Relaxed structures: Cmcm NiB(111) on Fm-3m LiF(100)

3 cells of NiB(111) on 6 of LiF(100), with [3-1-2] along [01-3]; the film is strained by +2.6% and −2.7% in the plane and +0.2% along its normal. The learned potential PET-MAD placed the film on the substrate, for up to three pairs of terminations. DFT then relaxed up to 6 Å on each side of the interface, with the rest of the substrate held and the rest of the film rigid, and the same atoms of each slab alone.

The interface (36 B, 54 F, 54 Li and 36 Ni atoms), relaxed in r2SCAN+rVV10:
180
Lattice="2.8046 5.6093 0 -5.6093 5.6093 0 0 0 43.2" pbc="T T F"
F -1.398 1.402 7.084
F -4.202 4.207 7.084
F -1.398 4.207 7.084
F 1.407 4.207 7.084
F -4.202 7.011 7.084
F -1.398 7.011 7.084
Li -2.803 2.803 7.167
Li 0.001 2.803 7.167
Li -5.608 5.607 7.167
Li -2.803 5.607 7.167
Li 0.001 5.607 7.167
Li -2.803 8.412 7.167
Li -1.398 1.404 9.1
F -2.802 2.804 9.111
F 0.003 2.804 9.111
Li -4.203 4.209 9.1
Li -1.398 4.209 9.1
Li 1.407 4.209 9.1
F -5.607 5.609 9.111
F -2.802 5.609 9.111
F 0.003 5.609 9.111
Li -4.203 7.013 9.1
Li -1.398 7.013 9.1
F -2.802 8.413 9.111
Li 0 0 11.1
F -1.402 1.402 11.1
Li -2.805 2.805 11.1
Li 0 2.805 11.1
F -4.207 4.207 11.1
F -1.402 4.207 11.1
F 1.402 4.207 11.1
Li -2.805 5.609 11.1
Li 0 5.609 11.1
F -4.207 7.012 11.1
F -1.402 7.012 11.1
Li -2.805 8.414 11.1
F 0 0 13.083
Li -1.402 1.402 13.083
F -2.805 2.805 13.083
F 0 2.805 13.083
Li -4.207 4.207 13.083
Li -1.402 4.207 13.083
Li 1.402 4.207 13.083
F -2.805 5.609 13.083
F 0 5.609 13.083
Li -4.207 7.012 13.083
Li -1.402 7.012 13.083
F -2.805 8.414 13.083
Li 0 0 15.066
F -1.402 1.402 15.066
Li -2.805 2.805 15.066
Li 0 2.805 15.066
F -4.207 4.207 15.066
F -1.402 4.207 15.066
F 1.402 4.207 15.066
Li -2.805 5.609 15.066
Li 0 5.609 15.066
F -4.207 7.012 15.066
F -1.402 7.012 15.066
Li -2.805 8.414 15.066
F 0 0 17.049
Li -1.402 1.402 17.049
F -2.805 2.805 17.049
F 0 2.805 17.049
Li -4.207 4.207 17.049
Li -1.402 4.207 17.049
Li 1.402 4.207 17.049
F -2.805 5.609 17.049
F 0 5.609 17.049
Li -4.207 7.012 17.049
Li -1.402 7.012 17.049
F -2.805 8.414 17.049
F -1.402 1.402 19.036
Li 0 2.805 19.032
F -4.206 4.207 19.037
F -1.407 4.207 19.035
F 1.406 4.207 19.034
Li -5.606 5.609 19.035
Li -2.805 5.611 19.036
Li -0.002 5.608 19.032
F -4.204 7.012 19.038
F -1.405 7.012 19.037
Li -2.803 8.412 19.035
Li -0.003 8.413 19.036
Li -1.401 1.401 21.016
F -0.002 2.803 21
Li -4.202 4.208 21.019
Li -1.415 4.208 21.02
Li 1.408 4.208 21.013
F -5.595 5.599 21.024
F -2.817 5.605 21.034
F -0.001 5.611 20.998
Li -4.207 7.008 21.03
Li -1.401 7.011 21.034
F -2.792 8.419 21.029
F -0.011 8.423 21.029
Li -0.006 2.821 22.932
Li 0.012 5.593 22.93
F -1.395 1.396 22.989
F -1.402 4.206 22.993
F 1.394 4.209 22.974
Li -2.796 5.628 23.022
Li 2.798 5.611 23.003
F -4.217 7.024 23.015
F -1.387 7.002 23.014
Li -2.819 8.412 22.98
Li 0.01 8.396 23.018
F -1.405 9.816 23.166
B -2.049 4.628 25.77
B 1.672 6.5 25.774
B -3.009 8.362 25.805
Ni -4.123 4.144 25.87
Ni 0.552 2.273 25.957
Ni -0.394 6.021 25.957
B -0.478 3.997 26.237
B -5.165 5.865 26.234
B -1.422 7.743 26.243
Ni -2.047 2.614 26.278
Ni 1.689 4.479 26.268
Ni -2.977 6.347 26.281
B 0.144 5.056 27.631
B -4.534 6.918 27.63
B -0.795 8.814 27.606
Ni -2.002 4.606 27.89
Ni 1.729 6.475 27.892
Ni -2.948 8.34 27.894
Ni 0.079 3.076 28.294
Ni -4.596 4.94 28.264
Ni -0.856 6.824 28.29
B -2.072 2.605 28.426
B 1.676 4.469 28.426
B -3 6.334 28.43
B -1.42 3.68 29.701
B 2.325 5.549 29.696
B -2.353 7.417 29.703
Ni 0.167 5.08 29.843
Ni -4.508 6.947 29.842
Ni -0.772 8.821 29.843
Ni -1.481 1.672 30.266
Ni -2.416 5.411 30.266
Ni -3.351 9.151 30.266
B 0.121 3.064 30.429
B -4.553 4.934 30.429
B -0.814 6.803 30.429
B 0.771 4.14 31.696
B -3.903 6.01 31.696
B -0.164 7.88 31.696
Ni -1.369 3.663 31.859
Ni 2.371 5.533 31.859
Ni -2.303 7.402 31.859
Ni 0.719 2.13 32.274
Ni -3.956 4 32.274
Ni -0.216 5.87 32.274
B -1.427 1.657 32.417
B -2.362 5.396 32.417
B -3.296 9.136 32.417
B -0.783 2.736 33.697
B -1.718 6.476 33.697
B -2.652 10.215 33.697
Ni 0.815 4.112 33.817
Ni -3.859 5.982 33.817
Ni -0.12 7.852 33.817
Ni -1.795 4.464 34.214
Ni 1.944 6.334 34.214
Ni -2.73 8.204 34.214
B 0.758 2.134 34.453
B -3.916 4.004 34.453
B -0.177 5.874 34.453
Ni -0.773 2.704 35.84
Ni -1.708 6.444 35.84
Ni -2.643 10.183 35.84
B 1.394 3.192 35.871
B -3.281 5.062 35.871
B 0.459 6.932 35.871
Ni 0.34 4.921 36.158
Ni -4.334 6.791 36.158
Ni -0.594 8.661 36.158
B -1.705 4.419 36.331
B 2.035 6.288 36.331
B -2.639 8.158 36.331

The strained slab of Cmcm NiB(111) alone (36 B and 36 Ni atoms), relaxed in r2SCAN+rVV10:
72
Lattice="2.8046 5.6093 0 -5.6093 5.6093 0 0 0 24" pbc="T T F"
B -2.067 4.63 6.711
B 1.672 6.5 6.711
B -3.002 8.369 6.71
Ni 0.545 2.277 6.888
Ni -4.129 4.146 6.888
Ni -0.39 6.016 6.888
Ni -2.05 2.612 7.208
B -0.489 4 7.169
Ni 1.689 4.481 7.208
B -5.163 5.87 7.169
Ni -2.985 6.351 7.208
B -1.424 7.739 7.169
B 0.144 5.054 8.567
B -4.531 6.924 8.567
B -0.791 8.794 8.567
Ni -2.003 4.602 8.827
Ni 1.737 6.472 8.827
Ni -2.937 8.341 8.827
Ni 0.083 3.075 9.23
Ni -4.591 4.945 9.23
Ni -0.852 6.815 9.23
B -2.061 2.596 9.362
B 1.678 4.466 9.362
B -2.996 6.335 9.362
B -1.414 3.675 10.638
B 2.326 5.545 10.638
B -2.349 7.415 10.638
Ni 0.172 5.074 10.782
Ni -4.502 6.944 10.782
Ni -0.762 8.814 10.782
Ni -1.476 1.668 11.204
Ni -2.411 5.407 11.204
Ni -3.345 9.147 11.204
B 0.127 3.06 11.367
B -4.548 4.929 11.367
B -0.808 6.799 11.367
B 0.777 4.136 12.635
B -3.898 6.005 12.635
B -0.158 7.875 12.635
Ni -1.363 3.659 12.798
Ni 2.376 5.528 12.798
Ni -2.298 7.398 12.798
Ni 0.724 2.126 13.212
Ni -3.95 3.996 13.212
Ni -0.211 5.866 13.212
B -1.421 1.652 13.356
B -2.356 5.392 13.356
B -3.291 9.131 13.356
B -0.777 2.732 14.635
B -1.712 6.471 14.635
B -2.647 10.211 14.635
Ni 0.821 4.108 14.756
Ni -3.854 5.978 14.756
Ni -0.114 7.847 14.756
Ni -1.79 4.46 15.153
Ni 1.95 6.33 15.153
Ni -2.725 8.2 15.153
B 0.764 2.13 15.391
B -3.911 3.999 15.391
B -0.171 5.869 15.391
Ni -0.767 2.7 16.778
B 1.399 3.188 16.81
B -3.275 5.058 16.81
Ni -1.702 6.439 16.778
B 0.464 6.927 16.81
Ni -2.637 10.179 16.778
Ni 0.346 4.917 17.097
Ni -4.329 6.787 17.097
Ni -0.589 8.657 17.097
B -1.699 4.414 17.269
B 2.04 6.284 17.269
B -2.634 8.154 17.269
